Relaxed point defects in Bi2Zn3S6 (I-43m)

Each is one defect in a periodic cell, named by the atoms that it adds and removes. Nearby atoms may have rearranged, and its site needn't be the most stable one. Unless it was free, the lattice is the bulk crystal's, which may come from another functional.

F in place of one S atom (Bi12FS35Zn18, charge -1), loosely relaxed in r2SCAN+rVV10:
66
Lattice="0 -10.3759 0 0 0 10.3759 -15.5639 -5.188 5.188" pbc="T T T"
S -1.212 -3.757 1.213
S -3.936 -6.423 1.427
Bi -2.191 -8.151 2.198
Zn -5.169 -10.361 2.564
Bi -7.444 -7.415 2.93
Bi -2.909 -2.894 2.922
S -1.182 -1.169 3.721
S -9.159 -9.134 3.758
S -6.373 -11.805 3.927
S -3.94 -8.938 3.935
S -1.344 -6.505 3.958
S -8.947 -3.964 3.973
Zn -7.743 -10.371 5.155
Zn -2.57 -10.359 5.174
Zn -10.415 -7.724 5.16
Zn -10.438 -12.992 5.263
Zn -12.986 -10.408 5.262
S -14.41 -11.854 6.377
S -6.384 -8.921 6.379
S -8.959 -6.382 6.409
S -11.874 -4.011 6.411
S -1.409 -3.969 6.368
S -3.954 -1.434 6.378
S -9.079 -11.6 6.58
S -1.213 -9.166 6.631
S -11.626 -9.047 6.609
Bi -2.927 -7.429 7.4
Bi -13.338 -7.332 7.397
Bi -7.391 -2.943 7.404
Zn -15.524 -10.403 7.763
Zn -5.173 -10.366 7.756
Zn -10.427 -5.146 7.78
Bi -12.477 -12.418 8.042
Bi -8.132 -8.121 8.093
Bi -2.218 -2.253 8.09
S -6.394 -6.411 8.919
S -3.95 -3.968 8.917
S -6.594 -11.588 9.134
S -3.74 -9.152 9.135
S -14.123 -9.135 9.115
S -1.227 -6.616 9.131
S -9.14 -3.742 9.134
S -11.672 -6.536 9.176
F -14.507 -14.545 9.557
Zn -15.531 -7.766 10.334
Zn -7.763 -5.172 10.345
Zn -5.167 -2.589 10.345
Zn -15.469 -13.035 10.366
Zn -5.177 -7.78 10.358
Zn -2.584 -5.183 10.368
Zn -13.004 -5.116 10.414
S -11.603 -14.082 11.607
S -14.117 -11.623 11.606
S -3.73 -11.576 11.552
S -6.618 -9.141 11.585
S -9.149 -6.601 11.568
S -14.376 -6.403 11.819
S -6.379 -3.969 11.789
Bi -8.122 -12.643 12.621
Bi -12.644 -8.127 12.582
Zn -10.376 -5.157 12.939
Zn -15.536 -10.383 12.956
Bi -13.29 -13.29 13.376
S -11.571 -11.566 14.165
S -14.332 -8.95 14.335
S -11.827 -6.381 14.277

F in place of one S atom (Bi12FS35Zn18, atomic moments summing to 0.7 μB), loosely relaxed in r2SCAN+rVV10:
66
Lattice="0 -10.3759 0 0 0 10.3759 -15.5639 -5.188 5.188" pbc="T T T"
S -1.199 -3.767 1.216
S -3.951 -6.415 1.426
Bi -2.246 -8.183 2.188
Zn -5.19 -10.371 2.564
Bi -7.444 -7.419 2.912
Bi -2.9 -2.899 2.921
S -9.152 -9.137 3.746
S -1.174 -1.172 3.728
S -6.392 -11.809 3.942
S -3.963 -8.945 3.941
S -1.34 -6.531 3.928
S -11.82 -6.379 3.946
S -8.935 -3.976 3.958
Zn -10.38 -12.977 5.182
Zn -12.967 -10.377 5.188
Zn -7.75 -10.359 5.162
Zn -2.585 -10.369 5.17
Zn -10.369 -7.738 5.164
S -11.836 -14.309 6.424
S -14.312 -11.834 6.413
S -6.383 -8.916 6.384
S -8.953 -6.373 6.412
S -1.429 -3.98 6.367
S -3.968 -1.439 6.377
S -9.119 -11.59 6.583
S -1.217 -9.194 6.642
S -11.6 -9.095 6.6
Bi -13.369 -7.425 7.399
Bi -2.926 -7.447 7.429
Bi -7.425 -2.941 7.423
Zn -15.535 -10.407 7.766
Zn -5.182 -10.374 7.757
Zn -10.4 -5.147 7.778
Bi -12.415 -12.405 8.071
Bi -8.116 -8.111 8.105
Bi -2.239 -2.256 8.092
S -6.394 -6.39 8.921
S -3.958 -3.976 8.92
S -6.612 -11.59 9.138
S -14.116 -9.167 9.139
S -3.753 -9.16 9.149
S -1.208 -6.621 9.145
S -11.71 -6.518 9.133
S -9.158 -3.73 9.153
F -14.354 -14.35 9.534
Zn -15.553 -7.784 10.342
Zn -5.176 -2.595 10.347
Zn -15.53 -13.018 10.43
Zn -5.189 -7.773 10.358
Zn -7.779 -5.177 10.356
Zn -2.583 -5.186 10.365
Zn -13.021 -5.146 10.437
S -11.605 -14.103 11.592
S -14.109 -11.603 11.585
S -3.741 -11.582 11.56
S -6.629 -9.146 11.573
S -9.169 -6.616 11.558
S -14.391 -6.407 11.821
S -6.389 -3.971 11.79
Bi -8.121 -12.634 12.609
Bi -12.634 -8.11 12.611
Zn -15.554 -10.378 12.943
Zn -10.374 -5.177 12.944
Bi -13.285 -13.283 13.35
S -11.56 -11.558 14.122
S -14.344 -8.945 14.332

F in place of one S atom (Bi24FS71Zn36, charge +1), loosely relaxed in r2SCAN+rVV10:
132
Lattice="-10.3759 0 10.3759 -10.3759 0 -10.3759 -5.188 -15.5639 -5.188" pbc="T T T"
S -14.314 -11.879 -14.268
S -14.123 -9.167 -11.588
S -11.601 -6.625 -11.599
F -13.93 -13.933 -11.486
Zn -12.986 -5.187 -10.39
Zn -15.582 -12.877 -10.278
S -11.583 -14.079 -9.156
S -14.081 -11.58 -9.152
S -17.002 -9.18 -9.178
S -9.163 -6.63 -9.164
S -11.586 -3.756 -9.178
S -16.733 -14.362 -8.962
S -14.355 -6.4 -8.944
Bi -18.489 -12.639 -8.139
Bi -12.628 -8.114 -8.128
Zn -10.363 -15.557 -7.787
Zn -15.564 -10.368 -7.782
Zn -10.383 -5.199 -7.783
Bi -17.824 -7.453 -7.455
Bi -13.277 -2.897 -7.456
Bi -13.303 -13.305 -7.402
S -11.546 -1.159 -6.659
S -11.583 -11.584 -6.614
S -19.544 -9.179 -6.632
S -9.155 -9.173 -6.624
S -6.499 -1.37 -6.47
S -19.319 -14.356 -6.404
S -8.936 -14.342 -6.409
S -16.778 -11.817 -6.409
S -6.387 -11.822 -6.387
S -14.349 -8.943 -6.409
S -11.811 -6.408 -6.399
S -8.952 -3.964 -6.411
Zn -20.763 -12.974 -5.194
Zn -10.373 -12.974 -5.181
Zn -18.169 -10.381 -5.186
Zn -12.971 -10.37 -5.177
Zn -7.772 -10.377 -5.186
Zn -20.749 -7.808 -5.181
Zn -10.371 -7.794 -5.189
Zn -10.382 -2.571 -5.208
Zn -12.958 0.001 -5.205
Zn -7.7 -0.008 -5.104
S -11.814 -14.348 -3.974
S -14.354 -11.817 -3.979
S -16.791 -8.949 -3.979
S -6.395 -8.948 -3.965
S -19.322 -6.417 -3.974
S -8.936 -6.402 -3.983
S -11.801 -3.948 -3.986
S -14.328 -1.428 -3.982
S -3.991 -1.436 -3.99
S -22.234 -14.311 -3.896
S -9.18 -1.155 -3.783
S -19.554 -11.607 -3.745
S -9.154 -11.595 -3.747
S -21.974 -9.197 -3.739
S -11.59 -9.161 -3.749
Bi -7.48 -13.378 -2.996
Bi -7.454 -2.907 -2.962
Bi -17.808 -13.316 -2.935
Bi -13.315 -7.438 -2.937
Bi -17.818 -2.931 -2.937
Zn -20.733 -15.551 -2.599
Zn -15.567 -10.375 -2.598
Zn -5.172 -10.368 -2.599
Zn -20.758 -5.192 -2.605
Zn -10.376 -5.185 -2.608
Zn -15.566 -0.006 -2.61
Bi -12.634 -12.627 -2.253
Bi -8.127 -8.117 -2.254
Bi -2.264 -2.255 -2.265
Bi -22.909 -12.54 -2.213
Bi -18.499 -8.127 -2.247
Bi -12.625 -2.255 -2.248
S -14.352 -14.353 -1.441
S -16.772 -6.415 -1.435
S -6.403 -6.403 -1.438
S -14.344 -3.969 -1.436
S -3.989 -3.968 -1.448
S -6.562 -11.688 -1.281
S -19.537 -14.122 -1.211
S -9.161 -14.136 -1.223
S -17.003 -11.593 -1.219
S -14.124 -9.168 -1.22
S -11.591 -6.615 -1.225
S -19.535 -3.761 -1.222
S -9.161 -3.734 -1.235
S -17.001 -1.203 -1.218
S -6.633 -1.195 -1.235
Zn -15.562 -12.973 -0.004
Zn -15.56 -7.8 0.004
Zn -5.19 -7.786 0
Zn -18.153 -5.202 -0.008
Zn -12.968 -5.193 0.006
Zn -7.78 -5.179 -0.005
Zn -15.565 -2.587 -0.009
Zn -5.199 -2.584 -0.014
S -11.589 -14.133 1.2
S -14.127 -11.591 1.208
S -16.997 -9.175 1.222
S -9.165 -6.619 1.204
S -11.589 -3.758 1.223
S -14.133 -1.209 1.215
S -3.753 -1.199 1.193
S -16.779 -14.349 1.436
S -14.348 -6.415 1.442
S -16.784 -3.965 1.429
S -6.406 -3.959 1.426
Bi -18.563 -2.288 2.186
Bi -18.482 -12.613 2.257
Bi -12.63 -8.137 2.261
Bi -8.137 -2.251 2.253
Zn -15.557 -10.381 2.601
Zn -10.374 -5.198 2.607
Zn -5.198 -0.014 2.593
Bi -13.326 -13.335 2.906
Bi -17.817 -7.446 2.931
Bi -13.308 -2.938 2.937
S -11.606 -11.62 3.747
S -11.592 -1.211 3.747
S -14.342 -8.966 3.998
S -11.81 -6.423 3.984
S -8.939 -3.977 3.978
S -6.403 -1.446 3.97
Zn -12.965 -10.414 5.188
Zn -10.376 -2.592 5.186
Zn -12.967 -0.006 5.19
Zn -7.783 -0.012 5.18
S -11.819 -3.972 6.394
S -9.166 -1.211 6.625
Bi -13.315 -7.449 7.427

F in place of one S atom (Bi12FS35Zn18, charge +1), loosely relaxed in HSE06:
66
Lattice="0 -10.3759 0 0 0 10.3759 -15.5639 -5.188 5.188" pbc="T T T"
S -1.201 -3.753 1.19
S -3.966 -6.423 1.431
Bi -2.313 -8.19 2.199
Zn -5.218 -10.391 2.595
Zn -0.007 -5.198 2.577
Bi -7.479 -7.466 2.904
Bi -2.883 -2.885 2.894
S -9.19 -9.171 3.725
S -1.16 -1.174 3.698
S -1.411 -6.502 3.894
S -6.427 -11.829 3.987
S -3.981 -8.939 3.959
S -11.842 -6.394 3.982
S -8.949 -3.985 3.998
Zn -10.396 -12.977 5.194
Zn -12.977 -10.4 5.181
Zn -7.815 -10.375 5.19
Zn -2.582 -10.382 5.154
Zn -10.382 -7.793 5.184
Zn -0.004 -2.589 5.164
Zn -0.035 -7.687 5.265
S -6.419 -8.934 6.393
S -8.943 -6.411 6.394
S -1.44 -3.967 6.382
S -3.956 -1.448 6.377
S -11.887 -14.322 6.477
S -14.315 -11.886 6.471
S -11.62 -9.176 6.64
S -1.164 -9.181 6.598
S -9.203 -11.597 6.652
Bi -13.374 -7.5 7.401
Bi -7.473 -2.927 7.448
Bi -2.9 -7.483 7.45
Zn -5.192 -10.389 7.758
Zn -10.365 -5.188 7.768
Zn -0.002 -5.177 7.762
Bi -12.541 -12.55 8.123
Bi -8.104 -8.108 8.107
Bi -2.277 -2.274 8.1
S -6.411 -6.398 8.917
S -3.976 -3.985 8.912
S -6.639 -11.603 9.14
S -3.734 -9.178 9.146
S -11.688 -6.593 9.088
S -1.191 -6.646 9.142
F -13.917 -13.927 9.237
S -14.126 -9.181 9.153
S -9.181 -3.74 9.158
Zn -5.201 -7.788 10.357
Zn -7.792 -5.193 10.375
Zn -2.594 -5.202 10.355
Zn -5.201 -2.611 10.365
Zn -12.89 -5.217 10.45
S -11.593 -14.093 11.593
S -14.079 -11.576 11.57
S -3.754 -11.585 11.573
S -6.649 -9.166 11.58
S -9.193 -6.641 11.577
S -14.362 -6.371 11.798
S -6.417 -3.982 11.828
Bi -8.117 -12.657 12.66
Bi -12.653 -8.092 12.655
Zn -10.37 -5.194 12.978
Bi -13.313 -13.296 13.294
S -11.609 -11.608 14.115
S -14.354 -8.935 14.349

F in place of one S atom (Bi12FS35Zn18, atomic moments summing to 0.7 μB), relaxed in HSE06:
66
Lattice="0 -10.3759 0 0 0 10.3759 -15.5639 -5.188 5.188" pbc="T T T"
S -1.197 -3.758 1.218
S -3.95 -6.411 1.443
Bi -2.263 -8.164 2.203
Zn -5.186 -10.372 2.562
Bi -7.459 -7.43 2.894
Bi -2.889 -2.886 2.904
S -9.154 -9.132 3.732
S -1.176 -1.184 3.714
S -6.392 -11.819 3.944
S -3.96 -8.935 3.94
S -1.357 -6.528 3.928
S -11.829 -6.383 3.947
S -8.923 -3.979 3.952
Zn -10.373 -12.977 5.185
Zn -12.969 -10.373 5.185
Zn -7.759 -10.362 5.161
Zn -2.582 -10.374 5.168
Zn -10.372 -7.742 5.174
S -11.844 -14.301 6.425
S -14.306 -11.846 6.409
S -6.386 -8.911 6.382
S -8.936 -6.369 6.411
S -1.451 -3.982 6.368
S -3.967 -1.454 6.374
S -9.124 -11.587 6.606
S -11.603 -9.105 6.619
S -1.221 -9.193 6.655
Bi -2.911 -7.459 7.447
Bi -13.354 -7.441 7.407
Bi -7.439 -2.925 7.436
Zn -15.53 -10.411 7.764
Zn -5.177 -10.375 7.757
Zn -10.401 -5.145 7.776
Bi -12.41 -12.396 8.029
Bi -8.097 -8.096 8.088
Bi -2.255 -2.272 8.076
S -6.395 -6.39 8.912
S -3.957 -3.979 8.908
S -6.619 -11.594 9.137
S -14.108 -9.158 9.14
S -1.202 -6.636 9.145
S -11.71 -6.535 9.129
S -9.157 -3.712 9.149
S -3.742 -9.16 9.154
F -14.359 -14.355 9.53
Zn -15.531 -13.018 10.428
Zn -15.557 -7.784 10.355
Zn -5.186 -7.77 10.365
Zn -13.025 -5.152 10.434
Zn -7.783 -5.175 10.353
Zn -2.58 -5.189 10.365
Zn -5.171 -2.595 10.352
S -11.61 -14.092 11.59
S -14.098 -11.599 11.585
S -3.722 -11.576 11.556
S -6.641 -9.147 11.575
S -9.168 -6.631 11.556
S -14.392 -6.409 11.844
S -6.393 -3.971 11.802
Bi -8.104 -12.646 12.624
Bi -12.651 -8.097 12.63
Zn -15.557 -10.375 12.943
Zn -10.377 -5.178 12.939
Bi -13.275 -13.267 13.333
S -11.562 -11.564 14.116
S -14.352 -8.928 14.332

F in place of one S atom (Bi12FS35Zn18, charge -1), relaxed in HSE06:
66
Lattice="0 -10.3759 0 0 0 10.3759 -15.5639 -5.188 5.188" pbc="T T T"
S -1.212 -3.748 1.22
S -3.936 -6.411 1.439
Bi -2.211 -8.13 2.21
Zn -5.175 -10.36 2.559
Bi -7.457 -7.425 2.91
Bi -2.908 -2.891 2.905
S -9.149 -9.132 3.74
S -1.194 -1.193 3.708
S -6.379 -11.818 3.931
S -3.944 -8.925 3.927
S -1.355 -6.503 3.957
S -8.929 -3.966 3.97
Zn -7.758 -10.382 5.164
Zn -2.568 -10.359 5.165
Zn -10.397 -7.736 5.177
Zn -10.439 -12.997 5.269
Zn -12.996 -10.421 5.263
S -14.418 -11.874 6.36
S -6.382 -8.914 6.372
S -8.933 -6.373 6.409
S -11.883 -4.011 6.413
S -1.436 -3.974 6.369
S -3.954 -1.443 6.375
S -9.106 -11.599 6.615
S -1.211 -9.161 6.634
S -11.623 -9.074 6.628
Bi -13.316 -7.359 7.412
Bi -2.912 -7.446 7.415
Bi -7.412 -2.922 7.421
Zn -15.516 -10.414 7.757
Zn -5.172 -10.369 7.756
Zn -10.418 -5.137 7.779
Bi -12.468 -12.396 7.988
Bi -8.102 -8.102 8.077
Bi -2.235 -2.265 8.072
S -6.391 -6.4 8.909
S -3.95 -3.965 8.905
S -6.612 -11.587 9.136
S -14.102 -9.142 9.113
S -3.736 -9.149 9.141
S -1.22 -6.632 9.13
S -9.14 -3.712 9.137
S -11.67 -6.542 9.174
F -14.532 -14.56 9.553
Zn -15.536 -7.779 10.338
Zn -7.776 -5.171 10.341
Zn -15.447 -13.016 10.363
Zn -5.176 -7.77 10.364
Zn -2.575 -5.183 10.361
Zn -13.008 -5.107 10.406
Zn -5.167 -2.584 10.35
S -11.603 -14.074 11.617
S -14.084 -11.603 11.616
S -3.72 -11.569 11.551
S -6.635 -9.135 11.58
S -9.152 -6.622 11.56
S -14.376 -6.408 11.828
S -6.385 -3.969 11.796
Bi -8.11 -12.655 12.632
Bi -12.656 -8.113 12.61
Zn -10.373 -5.167 12.942
Zn -15.54 -10.373 12.955
Bi -13.274 -13.272 13.371
S -11.572 -11.571 14.164
S -14.335 -8.934 14.339
S -11.827 -6.392 14.292
